Relaxed structures: Cm InGa3N4(010) [wurtzite (11-20)] on P4/nmm SrTiN2(001)

1 cell of InGa3N4(010) on 4 of SrTiN2(001), with [001] along [110]; the film is strained by +2.8% and −3.4% in the plane and +0.7% along its normal. The learned potential PET-MAD placed the film on the substrate, for up to three pairs of terminations. DFT then relaxed up to 6 Å on each side of the interface, with the rest of the substrate held and the rest of the film rigid, and the same atoms of each slab alone.

The interface (42 Ga, 14 In, 104 N, 24 Sr and 24 Ti atoms), relaxed in r2SCAN+rVV10:
208
Lattice="3.877 3.877 0 -7.7541 7.7541 0 0 0 57.6" pbc="T T F"
Sr 0.007 1.942 6.724
Sr -3.87 5.819 6.724
Sr 0.007 5.819 6.724
Sr -3.87 9.696 6.724
N -1.935 3.877 6.881
N 1.942 3.877 6.881
N -5.812 7.754 6.881
N -1.935 7.754 6.881
Ti -1.937 3.88 8.696
Ti 1.94 3.88 8.696
Ti -5.814 7.757 8.696
Ti -1.937 7.757 8.696
N -0.002 0.002 9.356
N 1.935 1.941 9.358
N -3.879 3.879 9.356
N -0.002 3.879 9.356
N -1.942 5.818 9.358
N 1.935 5.818 9.358
N -3.879 7.756 9.356
N -1.942 9.695 9.358
Ti 0 1.94 10.014
Ti -3.877 5.817 10.014
Ti 0 5.817 10.014
Ti -3.877 9.694 10.014
N 0 1.938 11.842
N -3.877 5.816 11.842
N 0 5.816 11.842
N -3.877 9.693 11.842
Sr -1.938 3.877 11.949
Sr 1.938 3.877 11.949
Sr -5.816 7.754 11.949
Sr -1.938 7.754 11.949
Sr 0 1.938 14.438
Sr -3.877 5.816 14.438
Sr 0 5.816 14.438
Sr -3.877 9.693 14.438
N -1.938 3.877 14.545
N 1.938 3.877 14.545
N -5.816 7.754 14.545
N -1.938 7.754 14.545
Ti -1.938 3.877 16.373
Ti 1.938 3.877 16.373
Ti -5.816 7.754 16.373
Ti -1.938 7.754 16.373
N 0 0 17.04
N -1.939 1.939 17.04
N 1.938 1.939 17.04
N -3.877 3.877 17.04
N 0 3.877 17.04
N -5.816 5.816 17.04
N -1.938 5.816 17.04
N -3.877 7.754 17.04
Ti 0 1.938 17.706
Ti -3.877 5.816 17.706
Ti 0 5.816 17.706
Ti -3.877 9.693 17.706
N 0 1.938 19.534
N -3.877 5.816 19.534
N 0 5.816 19.534
N -3.877 9.693 19.534
Sr -1.938 3.877 19.641
Sr 1.938 3.877 19.641
Sr -5.816 7.754 19.641
Sr -1.938 7.754 19.641
Sr 0 1.938 22.131
Sr -3.877 5.816 22.131
Sr 0 5.816 22.131
Sr -3.877 9.693 22.131
N -1.938 3.877 22.237
N 1.938 3.877 22.237
N -5.816 7.754 22.237
N -1.938 7.754 22.237
Ti -1.932 3.879 24.061
Ti 1.938 3.874 24.063
Ti -5.816 7.761 24.061
Ti -1.939 7.752 24.05
N -1.937 1.939 24.736
N 0 3.881 24.738
N -5.816 5.818 24.695
N -1.932 5.818 24.718
N 0.002 7.749 24.714
N -3.878 7.758 24.701
N -0.002 0.003 24.754
N 1.937 1.945 24.759
Ti -0.01 1.939 25.426
Ti -3.88 5.808 25.359
Ti 0.013 5.823 25.421
Ti -3.857 9.69 25.418
Sr 1.898 3.838 27.195
N -3.842 5.812 27.162
Sr -1.984 7.695 27.223
N -3.819 9.637 27.242
N 0.002 1.957 27.258
Sr -1.882 3.915 27.309
N 0.023 5.803 27.255
Sr -5.815 7.837 27.273
N 2.77 3.783 29.335
In -4.294 5.681 29.317
Ga -0.51 1.715 29.385
Ga 0.141 6.318 29.442
Ga -3.68 10.168 29.436
N -1.904 3.05 29.545
N -5.837 7.095 29.512
N -1.251 7.614 29.47
N 0.627 1.782 30.971
In 1.481 3.71 30.962
N -0.059 5.178 31.009
N -3.015 5.725 30.957
Ga -2.351 7.532 31.02
Ga -5.672 8.205 31.039
N -3.831 8.943 30.991
Ga -1.745 4.242 31.052
Ga -0.449 1.695 32.634
N 2.763 3.772 32.628
In -4.33 5.656 32.618
Ga -3.676 10.092 32.65
N -1.896 3.129 32.682
Ga 0.135 6.277 32.652
N -5.856 7.155 32.678
N -1.322 7.608 32.669
N 0.598 1.791 34.283
In 1.473 3.709 34.283
Ga -1.738 4.266 34.283
N -0.044 5.224 34.283
N -3.048 5.713 34.283
Ga -2.395 7.518 34.283
Ga -5.686 8.222 34.283
N -3.831 8.957 34.283
Ga -0.457 1.703 35.925
N -1.892 3.142 35.925
N 2.767 3.775 35.925
In -4.343 5.648 35.926
Ga 0.13 6.284 35.925
N -5.859 7.162 35.926
N -1.34 7.606 35.925
Ga -3.676 10.082 35.925
N 0.598 1.791 37.568
In 1.473 3.709 37.568
Ga -1.738 4.266 37.568
N -0.044 5.224 37.568
N -3.048 5.713 37.568
Ga -2.395 7.518 37.568
Ga -5.686 8.222 37.568
N -3.831 8.957 37.568
Ga -0.457 1.703 39.211
N -1.892 3.142 39.211
N 2.767 3.775 39.21
In -4.343 5.648 39.211
Ga 0.13 6.284 39.211
N -5.859 7.162 39.211
N -1.34 7.606 39.211
Ga -3.676 10.082 39.21
N 0.598 1.791 40.853
In 1.473 3.709 40.853
Ga -1.738 4.266 40.853
N -0.044 5.224 40.853
N -3.048 5.713 40.853
Ga -2.395 7.518 40.853
Ga -5.686 8.222 40.853
N -3.831 8.957 40.853
Ga -0.457 1.703 42.496
N -1.892 3.142 42.496
N 2.767 3.775 42.496
In -4.343 5.648 42.496
Ga 0.13 6.284 42.496
N -5.859 7.162 42.496
N -1.34 7.606 42.496
Ga -3.676 10.082 42.495
N 0.598 1.791 44.138
In 1.473 3.709 44.138
Ga -1.738 4.266 44.138
N -0.044 5.224 44.139
N -3.048 5.713 44.138
Ga -2.395 7.518 44.138
Ga -5.686 8.222 44.138
N -3.831 8.957 44.138
Ga -0.457 1.703 45.781
N -1.892 3.142 45.781
N 2.767 3.775 45.781
In -4.343 5.648 45.781
Ga 0.13 6.284 45.781
N -5.859 7.162 45.781
N -1.34 7.606 45.781
Ga -3.676 10.082 45.781
N 0.598 1.786 47.429
In 1.488 3.711 47.449
Ga -1.734 4.294 47.385
N -0.027 5.23 47.408
Ga -2.408 7.505 47.402
Ga -5.674 8.228 47.376
N -3.834 8.964 47.39
N -3.085 5.704 47.468
N -5.858 7.122 48.994
Ga -3.671 10.097 49.044
Ga -0.424 1.7 49.12
N -1.865 3.169 49.058
Ga 0.19 6.283 49.072
N -1.327 7.56 49.051
N 2.76 3.785 49.156
In -4.371 5.598 49.18
Ga -1.707 4.561 50.425
Ga -5.608 8.412 50.388
Ga -2.625 7.442 50.464
N -3.807 8.872 50.538
N 0.676 1.723 50.722
In 1.338 3.685 50.722
N 0.007 5.235 50.669
N -3.1 5.694 50.873

The strained slab of Cm InGa3N4(010) [wurtzite (11-20)] alone (42 Ga, 14 In and 56 N atoms), relaxed in r2SCAN+rVV10:
112
Lattice="3.877 3.877 0 -7.7541 7.7541 0 0 0 35.84" pbc="T T F"
N 2.717 3.765 7.078
In -4.466 5.641 7.204
N -1.262 7.561 7.243
N -5.816 7.175 7.294
N -1.876 3.062 7.417
Ga -0.688 1.637 7.484
Ga -3.65 10.383 7.535
Ga 0.199 6.488 7.57
In 1.44 3.666 8.768
N -3.058 5.731 8.786
Ga -2.367 7.526 8.835
N 0.615 1.749 8.903
Ga -1.737 4.291 8.905
Ga -5.626 8.224 8.885
N -3.808 8.984 8.901
N -0.045 5.187 8.958
Ga -0.471 1.691 10.546
N 2.728 3.767 10.483
In -4.328 5.655 10.494
N -1.34 7.607 10.528
N -1.897 3.154 10.565
Ga 0.139 6.293 10.574
N -5.845 7.17 10.552
Ga -3.674 10.113 10.565
N 0.596 1.795 12.17
In 1.471 3.714 12.171
Ga -1.74 4.271 12.17
N -0.046 5.228 12.171
N -3.05 5.718 12.17
Ga -2.397 7.523 12.171
Ga -5.688 8.227 12.171
N -3.833 8.962 12.171
Ga -0.459 1.707 13.813
N -1.894 3.146 13.813
N 2.765 3.779 13.813
In -4.345 5.652 13.813
Ga 0.128 6.288 13.813
N -5.861 7.167 13.813
N -1.342 7.611 13.813
Ga -3.679 10.087 13.813
N 0.596 1.795 15.456
In 1.471 3.714 15.456
Ga -1.74 4.271 15.455
N -0.046 5.228 15.456
N -3.05 5.718 15.456
Ga -2.397 7.523 15.456
Ga -5.688 8.227 15.456
N -3.833 8.962 15.456
Ga -0.459 1.707 17.098
N -1.894 3.146 17.098
N 2.765 3.779 17.098
In -4.345 5.652 17.098
Ga 0.128 6.288 17.098
N -5.861 7.167 17.099
N -1.342 7.611 17.098
Ga -3.679 10.087 17.098
N 0.596 1.795 18.741
In 1.471 3.714 18.741
Ga -1.74 4.271 18.741
N -0.046 5.228 18.741
N -3.05 5.718 18.741
Ga -2.397 7.523 18.741
Ga -5.688 8.227 18.741
N -3.833 8.962 18.741
Ga -0.459 1.707 20.383
N -1.894 3.146 20.383
N 2.765 3.779 20.383
In -4.345 5.652 20.383
Ga 0.128 6.288 20.383
N -5.861 7.167 20.384
N -1.342 7.611 20.383
Ga -3.679 10.087 20.383
N 0.596 1.795 22.026
In 1.471 3.714 22.026
Ga -1.74 4.271 22.026
N -0.046 5.228 22.026
N -3.05 5.718 22.026
Ga -2.397 7.523 22.026
Ga -5.688 8.227 22.026
N -3.833 8.962 22.026
Ga -0.459 1.707 23.668
N -1.894 3.146 23.668
N 2.765 3.779 23.668
In -4.345 5.652 23.669
Ga 0.128 6.288 23.668
N -5.861 7.167 23.669
N -1.342 7.611 23.668
Ga -3.679 10.087 23.668
N 0.596 1.79 25.316
In 1.486 3.715 25.336
Ga -1.736 4.298 25.273
N -0.03 5.234 25.295
Ga -2.41 7.509 25.29
Ga -5.676 8.232 25.264
N -3.836 8.968 25.277
N -3.087 5.709 25.356
N -1.867 3.174 26.945
N -5.86 7.127 26.881
N -1.329 7.564 26.939
Ga -3.674 10.101 26.931
Ga -0.426 1.705 27.007
N 2.758 3.789 27.044
Ga 0.188 6.288 26.959
In -4.373 5.602 27.068
Ga -1.709 4.566 28.312
Ga -5.61 8.417 28.276
Ga -2.627 7.447 28.352
N -3.809 8.876 28.425
N 0.674 1.728 28.609
In 1.336 3.689 28.609
N 0.005 5.239 28.557
N -3.102 5.698 28.761
